Relaxed structures: amorphous SiO2/HfO2 with an oxide layer of 50% Cs and 50% V

Each slab has the added oxide between SiO2 below and HfO2 above. Learned potentials melted, quenched and relaxed it. DFT then relaxed only its middle, for up to 12 steps.

A slab (Cs4Hf24O108Si24V4), relaxed in r2SCAN:
164
Lattice="10.5 0 0 0 10.5 0 0 0 30" pbc="T T F"
O 0.204 5.249 5.114
O 2.096 7.242 5.247
O 9.776 2.42 5.369
O 7.091 1.838 5.514
O 10 7.893 5.47
O 7.37 8.236 5.452
O 4.869 7.239 5.583
O 8.949 10.359 5.578
Si 0.604 6.722 5.735
Si 8.625 1.405 6.001
Si 10.411 3.842 5.951
O 4.255 3.054 6.119
Si 3.409 7.758 6.092
Si 8.78 8.806 6.051
O 3.461 9.398 6.117
Si 6.324 7.329 6.305
Si 5.748 2.313 6.402
O 1.421 3.504 6.534
O 7.015 5.874 6.494
O 5.224 0.851 6.923
O 9.135 4.276 6.864
Si 2.862 2.906 7.041
Si 3.783 0.12 7.148
O 2.651 1.291 7.11
O 6.499 3.457 7.274
Si 7.624 4.631 7.318
O 0.657 6.54 7.352
O 8.755 1.414 7.644
O 3.221 7.095 7.57
O 8.639 8.682 7.699
O 6.136 8.044 7.769
Si 1.826 6.92 8.393
O 3.176 3.6 8.499
O 3.758 9.966 8.609
Si 7.291 8.768 8.659
O 7.843 4.937 8.882
O 7.026 10.352 8.906
Si 8.163 0.983 9.06
O 1.74 8.309 9.175
O 1.808 5.686 9.408
O 7.458 2.307 9.62
Si 2.851 4.546 9.825
Si 3.094 9.007 9.775
O 9.232 0.319 10.048
Si 7.829 3.821 10.066
O 7.912 8.422 10.149
O 4.332 7.983 10.164
O 4.178 5.334 10.362
O 9.269 3.821 10.803
Cs 4.581 1.612 10.922
O 2.229 3.666 11.03
Si 8.849 9.529 11.007
O 6.637 4.065 11.108
O 2.486 9.773 11.05
Si 4.646 6.698 11.151
O 10.28 8.944 11.432
O 6.156 6.47 11.734
Si 1.157 9.601 12.137
O 7.888 10.141 12.21
Si 9.271 3.785 12.439
Si 6.668 5.039 12.428
O 3.835 7.081 12.472
Si 1.834 4.056 12.612
O 1.717 5.677 12.665
O 0.917 0.436 12.878
O 8.516 2.421 12.924
O 8.272 5.024 12.877
O 0.281 3.673 12.958
O 1.629 8.331 13.074
Si 2.438 6.972 13.28
V 7.651 0.993 13.408
O 2.957 3.42 13.546
O 5.69 4.442 13.508
O 5.983 1.476 13.622
Hf 4.696 2.911 14.548
Cs 5.41 8.817 14.455
O 8.186 0.538 14.839
O 2.872 6.788 14.809
Cs 0.952 0.386 15.731
O 3.701 1.67 15.76
O 0.801 7.681 16.117
O 5.36 3.505 16.28
O 5.582 6.401 16.271
Si 2.371 7.272 16.285
O 8.308 6.212 16.701
O 3.255 8.588 16.702
O 6.98 8.524 16.867
V 6.736 6.915 17.247
O 2.578 6.061 17.314
Cs 8.254 2.727 17.386
Hf 9.788 7.476 17.367
Hf 4.225 2.486 17.573
O 9.259 9.272 17.802
O 3.209 0.682 18.438
Hf 4.084 9.296 18.381
O 5.864 10.251 18.491
O 3.574 3.928 18.829
O 5.672 2.281 18.881
O 0.507 7.037 18.864
O 5.69 7.722 18.889
O 8.167 7.138 18.996
Hf 7.605 9.222 19.012
O 6.881 4.64 19.221
O 0.828 4.27 19.262
Hf 2.514 5.695 19.262
O 0.639 0.792 19.493
O 3.114 7.75 19.534
O 7.96 0.614 19.744
V 7.835 5.773 20.025
Hf 2.494 0.804 20.357
Hf 5.831 0.773 20.431
Hf 5.131 3.749 20.406
O 4.129 9.828 20.459
O 9.494 2.727 20.577
O 4.235 5.681 20.551
O 9.398 9.047 20.551
Hf 9.709 0.56 20.728
O 9.313 5.352 20.711
Hf 4.886 7.646 20.731
Hf 0.545 7.876 20.66
O 4.068 2.043 20.812
V 0.196 3.855 20.758
O 6.571 9.294 21.015
O 1.448 6.029 21.124
O 6.611 2.525 21.209
O 1.493 2.606 21.177
O 6.691 6.307 21.172
O 1.546 9.538 21.162
O 0.194 0.716 22.763
O 5.442 0.715 22.764
O 0.193 4.214 22.76
O 5.442 4.215 22.765
O 0.192 7.72 22.762
O 5.443 7.714 22.762
O 2.721 0.719 22.957
O 7.971 0.712 22.962
O 2.721 4.218 22.959
O 7.969 4.211 22.959
O 2.72 7.72 22.954
O 7.97 7.716 22.96
Hf 1.607 2.468 23.245
Hf 6.855 2.462 23.248
Hf 1.607 5.97 23.242
Hf 6.856 5.964 23.247
Hf 1.604 9.469 23.243
Hf 6.856 9.465 23.248
Hf 4.19 0.716 24.349
Hf 4.192 4.217 24.35
Hf 9.443 4.213 24.346
Hf 4.19 7.718 24.345
Hf 9.443 7.717 24.348
Hf 9.444 0.714 24.35
O 0.238 2.468 24.718
O 5.487 2.465 24.722
O 0.239 5.969 24.715
O 5.489 5.969 24.721
O 0.234 9.469 24.718
O 5.481 9.465 24.716
O 3.045 2.469 24.774
O 8.296 2.465 24.776
O 3.046 5.97 24.769
O 8.298 5.963 24.771
O 3.04 9.469 24.773
O 8.292 9.465 24.781

A slab (Cs4Hf24O108Si24V4), relaxed in r2SCAN:
164
Lattice="10.5 0 0 0 10.5 0 0 0 30" pbc="T T F"
O 7.592 0.254 5.163
O 5.003 0.852 5.153
O 8.409 8.034 5.168
O 2.281 0.068 5.439
O 10.147 10.115 5.389
O 7.334 5.437 5.54
O 4.732 4.597 5.603
O 6.743 2.852 5.708
Si 8.635 9.6 5.69
Si 6.46 1.243 5.823
O 3.147 2.494 5.906
O 2.041 4.934 5.876
Si 3.574 0.929 5.951
O 9.927 5.965 5.973
Si 8.407 6.592 5.998
Si 6.264 4.363 6.158
Si 3.355 4.049 6.291
Si 0.918 10.482 6.337
Si 0.693 5.272 6.744
O 0.814 1.424 7.06
O 8.428 9.501 7.299
O 3.861 0.274 7.427
O 6.341 0.931 7.415
O 0.218 3.897 7.409
O 7.872 6.981 7.491
O 0.94 9.397 7.541
O 5.873 8.886 7.606
O 6.105 4.55 7.79
O 3.555 4.084 7.917
O 1.153 6.205 7.972
Si 7.405 8.448 7.995
Si 0.314 2.493 8.15
Si 5.293 10.36 8.068
O 9.287 2.164 8.543
Si 4.897 4.13 8.83
Si 0.474 9.495 9.105
O 1.342 2.491 9.431
Si 0.584 6.621 9.447
O 10.328 8.048 9.358
O 5.295 2.699 9.508
O 7.324 8.253 9.602
O 9.841 0.003 9.731
O 5.305 10.385 9.655
O 1.857 9.77 9.907
Si 9.191 1.481 10.011
O 4.687 5.218 9.964
O 9.985 5.699 10.248
O 7.647 1.591 10.418
O 1.823 6.859 10.478
Si 6.301 2.419 10.765
Si 1.19 2.444 11.079
Si 7.006 7.842 11.132
O 10.065 2.225 11.173
Si 5.323 10.314 11.263
O 6.547 3.908 11.375
Si 5.421 5.122 11.405
Si 2.292 10.052 11.441
O 5.998 6.625 11.541
O 3.861 9.875 11.716
O 1.848 1.088 11.757
O 5.591 1.344 11.781
O 1.855 3.759 11.764
Si 9.44 6.09 11.769
O 8.396 7.349 11.765
O 6.419 9.229 11.788
Si 1.614 7.21 12.06
O 1.671 8.828 12.336
O 4.367 4.55 12.464
O 8.93 4.803 12.551
O 0.15 6.796 12.577
Si 2.777 4.583 12.927
O 2.596 6.242 12.875
O 9.37 2.333 14.062
V 9.026 3.935 14.171
Cs 9.089 9.686 14.207
O 2.603 3.994 14.353
Cs 5.052 2.466 14.653
O 7.397 4.088 14.998
O 3.987 10.057 14.963
O 10.143 4.626 15.111
O 7.13 6.695 15.918
O 6.609 9.608 15.869
Cs 1.296 2.123 16.087
Cs 2.275 6.603 16.063
V 4.913 9.937 16.288
V 7.056 5.067 16.435
O 5.459 4.796 17.037
O 4.727 0.937 17.193
O 4.559 8.491 17.169
Hf 7.181 8.228 17.257
O 9.067 8.566 17.319
O 8.294 4.781 17.51
O 6.116 6.838 18.736
O 6.516 9.527 18.704
O 1.09 9.631 18.705
O 3.304 3.207 18.841
O 0.655 6.517 18.768
O 9.157 0.236 18.933
O 0.46 2.99 18.92
O 5.835 3.099 18.97
O 3.49 6.563 18.986
Hf 4.729 4.865 19.06
Hf 10.113 8.295 19.091
Hf 4.539 1.514 19.157
O 8.617 2.976 19.208
O 8.701 6.649 19.167
Hf 9.748 4.877 19.256
Hf 4.681 8.297 19.314
O 3.743 10.1 19.257
V 9.768 1.603 19.652
Hf 1.972 3.149 20.423
Hf 1.984 6.542 20.442
Hf 2.042 9.954 20.403
O 6.064 1.211 20.526
Hf 7.11 3.11 20.522
Hf 7.249 6.684 20.51
Hf 7.31 10.06 20.473
O 0.692 1.233 20.622
O 6.054 4.979 20.582
O 0.768 4.842 20.669
O 0.845 8.234 20.785
O 8.673 8.537 20.801
O 3.241 1.475 20.856
O 3.331 4.79 20.88
O 8.549 4.835 20.938
O 3.335 8.259 20.925
O 6.062 8.388 20.873
O 8.561 1.381 21.031
O 2.177 3.103 22.599
O 7.425 3.107 22.61
O 2.174 6.607 22.603
O 7.421 6.609 22.616
O 2.172 10.099 22.599
O 7.42 10.102 22.612
O 4.705 3.103 22.8
O 9.953 3.105 22.804
O 4.704 6.603 22.797
O 9.95 6.604 22.804
O 4.701 10.1 22.805
O 9.948 10.1 22.808
Hf 3.592 1.351 23.082
Hf 8.84 1.352 23.094
Hf 3.59 4.852 23.082
Hf 8.838 4.853 23.097
Hf 3.587 8.351 23.085
Hf 8.834 8.353 23.098
Hf 0.93 3.101 24.187
Hf 6.175 3.101 24.194
Hf 0.925 6.601 24.19
Hf 6.169 6.602 24.197
Hf 0.928 10.099 24.189
Hf 6.174 10.1 24.197
O 2.223 1.349 24.553
O 5.028 1.353 24.616
O 7.47 1.354 24.565
O 10.283 1.353 24.616
O 2.223 4.848 24.556
O 7.47 4.849 24.571
O 5.027 4.855 24.613
O 10.282 4.855 24.618
O 5.026 8.349 24.616
O 10.281 8.349 24.62
O 2.223 8.354 24.563
O 7.47 8.357 24.576

A slab (Cs4Hf24O108Si24V4), relaxed in r2SCAN:
164
Lattice="10.5 0 0 0 10.5 0 0 0 31" pbc="T T F"
O 1.678 7.81 5.499
O 2.26 10.498 5.731
O 1.025 2.388 5.941
O 1.518 5.007 5.997
O 9.948 6.637 5.964
O 4.038 8.484 6.151
O 7.526 5.428 6.27
Si 1.042 6.544 6.28
Si 2.509 8.99 6.257
Si 2.102 1.363 6.607
O 3.497 2.172 6.597
O 5.216 6.1 6.631
O 5.747 3.474 6.671
Si 0.705 3.779 6.716
O 9.637 4.157 6.69
O 5.687 0.768 6.757
Si 9.001 5.64 6.818
Si 6.244 4.941 7.117
Si 4.978 2.168 7.211
Si 4.938 7.596 7.159
O 6.199 8.6 7.431
O 2.074 9.091 7.809
O 1.365 6.654 7.879
Si 6.011 10.142 7.898
O 1.629 1.094 8.155
O 0.963 3.523 8.318
O 8.922 6.267 8.31
O 4.189 7.248 8.527
O 7.383 0.137 8.566
O 9.574 1.588 8.615
O 6.573 4.87 8.724
Si 1.471 7.997 8.805
O 4.911 2.234 8.854
O 4.709 10.22 8.924
Si 0.591 2.062 8.959
O 10.448 8.305 9.232
Si 8.236 1.189 9.434
O 7.497 2.588 9.631
Si 9.487 7.05 9.608
Si 4.613 1.009 9.887
Si 7 4.042 10.053
Si 3.886 7.34 10.114
O 2.347 7.84 10.146
O 10.346 5.973 10.509
O 0.633 2.133 10.573
O 8.322 7.673 10.567
O 4.044 5.884 10.749
O 8.601 0.437 10.797
O 3.288 1.122 10.81
O 8.172 4.705 10.938
O 5.823 0.878 10.957
O 4.814 8.313 11.01
O 5.759 3.916 11.055
O 3.241 3.604 11.547
Si 4.463 4.645 11.665
Si 9.518 5.209 11.681
Si 3.202 2.111 12.124
Si 0.358 2.379 12.151
Si 8.24 7.752 12.199
O 10.28 3.917 12.347
Si 8.623 0.336 12.393
Si 5.741 0.778 12.566
Si 5.243 8.298 12.586
O 9.077 6.42 12.729
O 6.709 7.593 12.681
O 8.761 9.234 12.735
O 9.843 1.307 12.849
O 1.775 2.024 12.88
O 4.535 1.786 13.045
O 7.277 1.016 13.064
O 5.347 9.825 13.079
O 4.759 4.95 13.218
O 4.144 7.633 13.523
O 2.147 5.744 14.099
V 3.733 6.036 14.268
Cs 6.053 3.338 15.675
O 4.223 5.865 15.824
Cs 0.204 4.587 16.033
O 2.799 3.065 16.095
Cs 0.783 9.935 17.526
O 3.497 0.832 17.649
V 3.005 2.492 17.608
O 8.322 3.652 17.599
O 0.705 6.877 17.972
O 6.098 10.422 18.095
O 4.435 3.035 18.419
Cs 5.107 6.624 18.481
O 1.588 2.553 18.645
O 8.694 0.384 18.66
O 7.862 8.227 19.032
V 7.451 9.925 19.04
Hf 4.83 1.091 19.216
Hf 8.238 3.407 19.414
V 0.897 6.93 19.577
O 6.679 2.17 19.925
O 2.517 7.292 19.925
O 7.552 5.2 20.102
O 3.848 10.137 20.079
O 10.422 8.244 20.188
O 0.317 0.313 20.4
O 10.044 3.127 20.387
O 10.281 5.733 20.392
Hf 1.254 2.016 20.588
Hf 8.605 7.124 20.646
O 6.78 10.251 20.688
O 3.424 5.139 20.804
O 3.375 2.011 20.97
O 6.708 7.191 21.401
Hf 6.938 1.8 21.931
Hf 3.17 6.958 21.88
O 8.17 3.464 22.049
Hf 10.195 4.442 22.035
Hf 6.744 5.089 22.048
O 8.711 8.64 22.014
O 1.924 8.728 22.046
Hf 0.096 9.644 21.957
Hf 3.382 10.269 21.972
O 1.432 3.402 22.123
O 5.545 3.38 22.134
Hf 3.532 3.798 22.125
O 4.596 8.543 22.188
Hf 6.588 9.013 22.275
O 1.555 0.697 22.544
O 8.674 5.912 22.537
O 5.273 0.601 22.582
O 8.475 0.729 22.605
O 1.56 6.011 22.616
O 4.891 5.863 22.662
O 3.319 4.643 24.208
O 6.821 4.644 24.209
O 10.321 4.645 24.211
O 3.321 9.894 24.197
O 6.818 9.896 24.198
O 10.321 9.899 24.195
O 3.32 1.92 24.392
O 6.82 1.92 24.395
O 10.32 1.924 24.393
O 3.321 7.167 24.403
O 6.821 7.168 24.401
O 10.321 7.17 24.391
Hf 1.569 0.805 24.679
Hf 5.069 0.804 24.677
Hf 8.57 0.807 24.678
Hf 1.57 6.053 24.692
Hf 5.07 6.054 24.693
Hf 8.571 6.053 24.693
Hf 3.32 3.386 25.787
Hf 6.82 3.386 25.789
Hf 10.321 3.386 25.791
Hf 3.321 8.642 25.784
Hf 6.821 8.643 25.784
Hf 10.321 8.641 25.778
O 1.569 9.932 26.15
O 8.567 9.932 26.147
O 1.57 2.236 26.21
O 5.069 2.237 26.208
O 8.57 2.237 26.212
O 1.571 4.679 26.164
O 5.069 4.679 26.162
O 8.569 4.679 26.166
O 1.566 7.492 26.213
O 5.071 7.492 26.216
O 8.574 7.493 26.213
O 5.068 9.933 26.151

A slab (Cs4Hf24O108Si24V4), relaxed in r2SCAN:
164
Lattice="10.5 0 0 0 10.5 0 0 0 30" pbc="T T F"
O 5.72 2.302 5.134
O 0.426 2.668 5.069
O 3.056 2.138 5.191
O 8.345 2.953 5.221
O 6.562 4.777 5.699
Si 6.883 3.196 5.829
Si 9.728 3.36 5.929
Si 4.426 1.811 5.982
Si 1.737 2.535 6.024
O 4.343 6.039 6.024
O 10.031 4.957 6.054
O 3.531 8.483 6.102
O 1.696 6.511 6.202
O 4.562 0.267 6.358
Si 3.181 6.99 6.604
Si 5.746 5.693 6.748
O 1.871 3.975 6.793
Si 0.891 5.282 6.894
O 1.403 1.349 7.101
O 6.633 6.939 7.236
Si 4.098 9.515 7.225
O 4.299 2.592 7.405
O 6.863 2.815 7.424
O 9.836 2.84 7.484
O 9.449 0.381 7.958
Si 0.095 1.511 8.056
O 5.412 4.876 8.11
O 5.341 8.984 8.114
Si 5.512 3.273 8.224
O 3.284 7.019 8.238
O 7.892 8.933 8.286
O 0.522 5.616 8.433
Si 6.588 8.017 8.44
O 2.936 9.624 8.376
Si 8.465 10.235 9.066
Si 2.745 8.239 9.185
O 1.182 7.986 9.462
O 0.588 1.691 9.589
O 7.396 0.826 9.677
O 5.502 2.672 9.693
Si 0.61 6.497 9.759
O 6.526 7.318 9.923
O 9.309 9.725 10.32
O 9.678 6.721 10.475
O 3.624 8.133 10.514
Si 6.281 1.569 10.597
O 1.6 5.77 10.82
O 2.6 0.361 10.862
Si 1.308 1.346 11.001
O 5.237 0.457 11.112
O 6.343 5.054 11.412
Si 6.515 6.657 11.409
O 1.785 2.714 11.717
Si 3.844 0.374 11.924
O 6.728 2.513 11.863
Si 9.439 10.095 11.908
O 0.252 0.606 11.997
Si 9.496 7.134 12.04
Si 3.833 7.96 12.083
O 7.876 7.005 12.267
O 5.284 7.273 12.303
Si 5.95 3.844 12.45
Si 1.611 5.903 12.445
O 9.973 8.625 12.502
O 4.355 3.739 12.566
O 8.194 0.164 12.662
O 3.895 9.445 12.74
O 2.578 7.209 12.793
O 0.025 6.158 12.885
O 3.579 1.496 13.02
Si 2.852 3.079 12.963
O 2.215 4.653 13.192
Cs 9.329 2.876 13.536
O 6.623 4.117 13.907
O 2.104 2.698 14.469
Cs 6.918 8.997 14.539
Cs 1.516 9.65 14.621
V 6.548 4.316 15.712
V 1.377 2.752 16.016
O 6.245 5.862 16.013
O 0.218 1.509 16.053
O 5.2 3.432 16.307
O 0.535 4.166 16.407
O 8.024 3.793 16.494
O 0.709 7.48 16.467
O 8.505 0.323 16.591
O 5.806 0.832 16.635
Cs 3.267 5.921 16.948
O 2.612 2.338 17.109
O 9.007 6.313 17.28
V 7.181 0.555 17.605
O 1.499 10.12 17.573
Hf 4.504 2.158 17.767
V 10.312 7.335 17.792
Hf 10.293 0.619 17.867
Hf 9.442 4.409 17.942
O 9.548 9.006 18.271
O 6.733 9.529 18.377
O 0.083 2.65 18.685
O 6.188 1.62 18.94
O 4.268 3.744 18.867
O 0.229 5.727 18.864
O 8.557 0.957 18.988
O 1.166 7.876 19.095
O 4.09 8.559 19.135
O 3.758 0.647 19.218
Hf 2.231 9.599 19.299
O 8.041 4.152 19.464
O 7.739 7.252 19.784
Hf 5.401 10.103 19.817
Hf 8.394 9.071 19.944
O 0.763 0.393 19.965
Hf 7.582 2.102 20.566
Hf 0.705 2.243 20.608
O 2.753 5.789 20.637
Hf 4.16 4.173 20.716
O 5.489 5.758 20.73
Hf 0.754 6.737 20.747
O 7.136 0.126 20.801
Hf 4.169 7.309 20.753
Hf 7.729 5.654 20.86
O 9.411 2.745 21.248
O 2.418 3.124 21.175
O 5.978 3.183 21.234
O 9.634 5.665 21.239
O 2.431 8.417 21.219
O 9.768 8.433 21.168
O 5.681 8.616 21.198
O 0.712 1.825 22.872
O 4.215 1.825 22.869
O 7.722 1.823 22.872
O 0.712 7.077 22.861
O 4.213 7.078 22.862
O 7.717 7.072 22.864
O 4.212 4.35 23.065
O 7.715 4.35 23.064
O 0.71 4.351 23.064
O 0.712 9.604 23.056
O 4.216 9.604 23.058
O 7.715 9.6 23.053
Hf 2.462 8.489 23.342
Hf 5.964 8.487 23.346
Hf 9.463 8.483 23.342
Hf 2.46 3.236 23.355
Hf 5.963 3.238 23.356
Hf 9.462 3.233 23.359
Hf 0.711 5.825 24.448
Hf 4.21 5.826 24.448
Hf 0.712 0.568 24.451
Hf 4.215 0.572 24.451
Hf 7.716 0.566 24.451
Hf 7.713 5.823 24.451
O 2.465 1.863 24.826
O 5.962 1.864 24.826
O 9.464 1.86 24.834
O 2.459 7.117 24.814
O 5.959 7.118 24.82
O 9.463 7.115 24.82
O 2.46 4.676 24.878
O 5.962 4.678 24.878
O 9.46 4.674 24.881
O 2.463 9.922 24.87
O 5.967 9.922 24.874
O 9.461 9.917 24.872

A slab (Cs4Hf24O108Si24V4), relaxed in r2SCAN:
164
Lattice="10.5 0 0 0 10.5 0 0 0 30" pbc="T T F"
O 8.34 2.939 5.042
O 9.342 5.638 5.281
O 2.795 9.296 5.472
O 4.373 0.968 5.63
O 0.444 3.66 5.64
O 0.24 7.899 5.605
Si 9.357 4.074 5.728
O 2.63 5.498 5.746
O 7.881 7.636 6.002
Si 9.432 7.019 6.149
O 5.598 9.187 6.052
O 2.979 3.093 6.246
O 5.832 3.13 6.17
Si 4.148 9.952 6.177
O 5.072 6.774 6.339
Si 1.552 8.604 6.345
Si 7.42 2.819 6.45
Si 1.805 4.212 6.371
Si 4.413 2.364 6.478
Si 6.339 7.835 6.616
Si 3.541 6.37 6.794
O 8.438 3.956 7.126
O 2.469 7.542 7.209
O 0.802 9.751 7.208
O 7.462 1.465 7.383
O 9.897 6.681 7.689
O 1.189 4.68 7.828
O 3.784 10.035 7.77
O 4.423 2.023 8.066
O 3.766 5.393 8.069
O 6.7 7.83 8.194
Si 0.62 0.262 8.447
O 9.77 1.144 8.434
O 1.883 1.278 8.448
Si 3.447 0.871 8.631
Si 0.252 5.694 8.689
Si 8.202 1.289 8.838
O 7.7 10.427 9.547
O 9.849 4.683 9.608
Si 4.374 5.412 9.576
O 0.629 9.691 9.64
O 5.895 5.938 9.662
Si 6.876 7.237 9.654
O 1.022 6.565 9.842
O 7.815 2.471 9.865
O 8.358 6.687 9.885
O 3.591 0.503 10.211
O 4.167 3.916 10.186
O 3.673 6.429 10.649
Si 8.912 5.423 10.701
O 6.778 8.38 10.79
Si 7.597 9.828 11.073
Si 0.344 9.666 11.204
O 7.713 4.604 11.343
Si 7.559 2.941 11.421
Si 0.797 6.727 11.452
O 9.259 9.631 11.492
Si 2.933 0.648 11.69
Si 4.436 3.346 11.69
O 1.285 0.424 11.762
O 5.941 2.834 11.813
O 0.941 8.291 11.839
O 9.869 6.075 11.873
O 3.339 2.192 12.128
Si 3.488 6.138 12.226
O 6.93 10.482 12.306
O 1.88 5.956 12.407
O 8.554 2.488 12.528
O 4.173 4.699 12.658
O 3.459 9.983 12.679
O 4.03 7.376 13.126
Cs 7.404 7.809 13.745
Si 3.566 8.819 13.805
Cs 9.719 0.681 14.126
O 5.13 1.6 14.602
Cs 7.045 3.788 14.652
O 2.289 8.56 14.748
O 4.765 9.304 14.812
Cs 1.864 3.918 14.935
V 5.583 0.281 15.394
O 7.246 10.399 15.366
O 9.591 3.889 16.141
O 7.345 6.19 16.327
O 1.151 0.113 16.559
O 8.655 8.491 16.734
Hf 2.068 8.719 16.762
O 5.673 0.718 17.133
O 8.747 1.463 17.062
V 9.601 2.912 17.441
V 7.703 7.259 17.477
O 0.8 7.479 17.533
O 3.757 8.251 17.497
Hf 7.656 10.283 17.461
O 3.221 1.209 17.691
O 0.826 2.539 17.721
O 6.451 8.561 17.754
V 1.624 0.967 17.99
O 8.894 3.6 18.819
O 1.565 9.71 18.764
O 6.386 6.287 18.929
O 8.886 6.832 18.858
Hf 4.964 1.353 19.035
O 9.124 9.806 18.955
O 3.837 3.196 19.109
Hf 4.961 8.003 19.113
Hf 10.399 8.243 19.131
O 3.838 6.256 19.232
O 6.799 0.359 19.324
O 4.278 9.962 19.399
O 6.312 2.901 19.463
Hf 5.218 4.686 19.641
O 1.632 1.303 19.958
O 1.468 4.693 20.369
O 1.335 8.003 20.527
O 6.652 8.311 20.544
Hf 2.513 3.042 20.624
Hf 8.019 3.22 20.623
Hf 7.78 6.532 20.621
Hf 2.691 9.933 20.574
Hf 2.485 6.351 20.708
Hf 7.972 9.937 20.652
O 6.622 4.847 21.029
O 3.933 1.297 21.073
O 8.799 1.337 21.105
O 9.102 4.858 21.143
O 3.832 8.177 21.073
O 9.191 8.228 21.078
O 3.912 4.695 21.211
O 2.688 3.02 22.764
O 7.939 3.019 22.754
O 2.689 6.519 22.766
O 7.94 6.519 22.754
O 2.688 10.021 22.765
O 7.939 10.02 22.755
O 5.214 3.015 22.96
O 10.466 3.016 22.955
O 5.214 6.514 22.958
O 10.467 6.517 22.953
O 5.214 10.015 22.96
O 10.465 10.015 22.956
Hf 9.353 1.265 23.24
Hf 9.353 4.766 23.239
Hf 4.102 8.265 23.25
Hf 9.353 8.265 23.239
Hf 4.101 1.266 23.252
Hf 4.101 4.765 23.251
Hf 1.436 3.015 24.347
Hf 6.69 3.014 24.341
Hf 1.435 6.515 24.347
Hf 6.689 6.514 24.341
Hf 1.436 10.014 24.348
Hf 6.69 10.014 24.342
O 2.73 1.268 24.724
O 7.983 1.268 24.712
O 2.73 4.765 24.723
O 7.982 4.767 24.71
O 2.73 8.267 24.721
O 7.982 8.266 24.709
O 0.289 1.265 24.767
O 5.543 1.264 24.773
O 0.289 4.766 24.769
O 5.543 4.765 24.772
O 0.288 8.264 24.769
O 5.542 8.264 24.772

A slab (Cs4Hf24O108Si24V4), relaxed in r2SCAN:
164
Lattice="10.5 0 0 0 10.5 0 0 0 30" pbc="T T F"
O 6.88 1.986 5.145
O 9.453 3.037 5.135
O 0.9 5.006 5.238
O 8.8 5.603 5.359
O 7.811 8.13 5.38
O 8.746 0.333 5.518
O 3.539 5.602 5.536
O 6.226 5.941 5.638
Si 8.409 1.913 5.721
O 1.839 7.519 5.749
O 4.389 0.881 5.797
O 4.967 3.49 5.844
Si 9.922 4.499 5.755
Si 2.026 5.938 6.002
Si 7.684 6.596 5.981
O 2.057 10.131 6.049
Si 5.539 1.998 6.068
O 10.185 8.838 6.067
Si 8.664 9.329 6.128
Si 4.941 5.082 6.155
Si 1.22 8.806 6.492
Si 3.386 0.126 6.839
O 8.416 2.32 7.292
O 10.035 4.465 7.384
O 3.985 9.291 7.525
O 5.978 1.661 7.614
O 1.813 5.718 7.603
O 7.998 6.759 7.596
O 8.048 9.364 7.648
O 4.933 5.23 7.758
O 3.024 1.074 8.082
O 1.264 8.725 8.113
O 1.68 3.224 8.181
Si 0.859 4.606 8.298
O 5.887 7.891 8.307
Si 7.259 2.281 8.407
Si 7.469 8.053 8.448
Si 4.512 8.521 8.826
Si 2.788 2.375 8.976
O 6.755 3.715 8.992
Si 5.255 4.346 9.056
O 4.172 3.172 9.181
O 10.118 10.415 9.273
O 3.585 7.295 9.361
Si 0.72 9.246 9.521
O 7.856 1.425 9.621
O 0.508 4.911 9.846
O 7.772 8.162 10.031
O 4.819 9.451 10.126
Si 9.182 0.785 10.291
O 5.156 5.336 10.33
O 0.072 8.012 10.346
O 2.247 2.045 10.435
O 1.932 9.79 10.452
Si 3.949 6.379 10.662
O 10.128 1.94 10.882
O 2.678 5.544 11.141
Si 1.159 5.051 11.346
O 8.618 10.291 11.419
Si 7.881 8.866 11.51
Si 1.089 2.121 11.566
Si 4.846 8.961 11.687
O 4.48 7.378 11.808
Si 10.49 7.727 11.954
O 1.123 3.64 12.131
Cs 7.897 4.609 12.133
Si 2.052 9.918 12.081
O 0.319 6.16 12.169
O 6.403 9.066 12.171
O 8.92 7.944 12.382
O 1.473 0.87 12.538
O 3.64 9.749 12.463
O 1.08 8.722 12.66
O 8.836 2.29 13.494
O 7.156 3.958 14.69
V 8.071 2.598 14.926
O 7.004 1.244 15.502
O 1.349 5.674 15.491
O 9.185 2.833 16.259
O 4.602 1.72 16.65
Cs 4.416 4.844 16.702
Cs 8.374 8.534 16.774
O 9.383 5.586 16.913
V 6.159 1.534 17.02
V 0.648 5.59 16.957
Cs 3.68 9.098 17.148
O 0.881 3.997 17.72
O 6.842 3.048 17.778
O 6.207 6.953 17.753
O 6.332 0.084 17.903
Hf 8.888 3.879 17.912
O 1.205 6.952 17.888
O 1.378 0.981 19.334
O 9.714 2.664 19.348
O 7.726 4.868 19.428
Hf 6.318 6.953 19.611
O 7.617 8.708 19.608
O 4.965 1.714 19.692
O 5.129 5.102 19.739
O 2.328 5.26 19.724
O 10.298 5.319 19.721
O 5.068 8.673 19.714
O 2.331 8.78 19.75
Hf 1.023 3.623 19.805
O 10.426 8.837 19.834
O 7.46 1.632 19.891
Hf 6.356 3.372 20.035
Hf 1.162 6.979 19.998
Hf 6.45 10.361 20.016
V 1.23 10.184 20.318
O 2.605 3.191 21.028
Hf 8.97 1.79 21.202
Hf 3.759 5.195 21.202
Hf 8.949 5.178 21.225
O 7.835 6.837 21.237
Hf 8.924 8.597 21.195
Hf 3.83 1.665 21.288
Hf 3.81 8.614 21.256
O 2.599 6.955 21.477
O 7.985 10.386 21.484
O 2.619 10.466 21.464
O 0.029 0.167 21.584
O 10.44 3.445 21.648
O 7.798 3.466 21.559
O 5.092 3.407 21.716
O 5.089 6.908 21.651
O 10.367 6.952 21.679
O 5.177 10.413 21.684
O 4.012 1.691 23.348
O 9.261 1.687 23.34
O 4.012 5.192 23.347
O 9.26 5.19 23.34
O 4.013 8.694 23.348
O 9.262 8.691 23.344
O 1.292 1.693 23.535
O 6.541 1.694 23.541
O 1.291 5.191 23.54
O 6.541 5.195 23.547
O 1.293 8.69 23.539
O 6.542 8.696 23.542
Hf 0.179 3.44 23.822
Hf 5.429 3.444 23.832
Hf 0.179 6.941 23.823
Hf 5.43 6.945 23.83
Hf 0.177 10.441 23.821
Hf 5.427 10.444 23.831
Hf 2.763 1.691 24.931
Hf 8.017 1.691 24.929
Hf 2.765 5.19 24.932
Hf 8.019 5.191 24.931
Hf 2.765 8.691 24.931
Hf 8.016 8.693 24.93
O 4.063 3.443 25.306
O 9.315 3.439 25.297
O 4.063 6.941 25.303
O 9.315 6.936 25.299
O 1.62 10.444 25.347
O 4.062 10.441 25.308
O 9.315 10.442 25.3
O 1.62 3.441 25.352
O 6.873 3.442 25.358
O 1.621 6.942 25.353
O 6.873 6.947 25.357
O 6.871 10.445 25.355
